Computed properties of Ba2HgAsP (Cmc21)

Ba2HgAsP was derived from Ba2HgAs2 (Cmc21; itself a constructed crystal) by replacing 50% of the As by P in an ordered pattern.

How was it computed?
The geometry is from HSE06 (VASP, 520 eV cutoff) under symmetry constraints. Values from r2SCAN (VASP) and the machine-learned potential MACE-MPA-0 follow a separate relaxation.

Computing times, on virtual CPUs of a shared Intel Xeon server
Method | k-points | One run
HSE06 (VASP) | 4×2×4 | 11 min on 16 CPUs
r2SCAN (VASP) | 6×4×6 | 4.2 min on 6 CPUs
TPSS (VASP) | 6×4×6 | 11 min on 2 CPUs
MS1 (VASP) | 6×4×6 | 8.8 min on 2 CPUs
M06-SX (VASP) | 3×2×3 | 4.2 min on 8 CPUs
MACE-MPA-0 | n/a | under 1 s on 1 CPU
One run is the wall time to compute the 10-atom cell from scratch, at fixed geometry with those k-points, plus any analysis of its bands, orbitals and charges, which differs between methods. Semilocal runs correct the energies, forces and stresses of HSE06 (VASP) for a coarse k-mesh, and a single run's time leaves them out.

Spin-orbit coupling is left out of the properties listed below, though the crystal holds Hg. The formation energy's elemental references include orthorhombic P. The HSE06 k-mesh is coarse, which can put its gap about 0.05 eV off.

What does the calculation predict?
Band gap (eV): HSE06 gives 0.72, r2SCAN gives 0.40
Formation energy (eV/atom): HSE06 gives −0.997, r2SCAN gives −1.043, MACE-MPA-0 gives −0.831
Volume per atom (Å³): HSE06 gives 31.55, r2SCAN gives 31.80, MACE-MPA-0 gives 32.43
Bulk modulus (GPa): MACE-MPA-0 gives 35

In HSE06 the gap is direct; the valence edge is mainly As p. Local-orbital LDA in the program GPAW disagrees on the band gap, giving 0.00 eV. WC in the program GPAW disagrees on the band gap, giving 0.08 eV.

What is known of its stability?
At 0 K, MACE-MPA-0 finds no imaginary vibration in a supercell of 80 atoms. Its HSE06 energy of mixing from Ba2HgAs2 and Ba2HgP2 in the Cmc21 structure is −6 meV/atom.

Where are the atoms?
data_Ba2HgAsP
_symmetry_space_group_name_H-M 'Cmc21'
_symmetry_Int_Tables_number 36
_cell_length_a 4.525
_cell_length_b 17.193
_cell_length_c 8.111
_cell_angle_alpha 90
_cell_angle_beta 90
_cell_angle_gamma 90
loop_
_atom_site_label
_atom_site_fract_x
_atom_site_fract_y
_atom_site_fract_z
P1 0 0.1704 0.2674
As1 0 0.4366 0.1986
Ba1 0 0.0385 0.0002
Ba2 0 0.2077 0.6484
Hg1 0 0.5987 0.349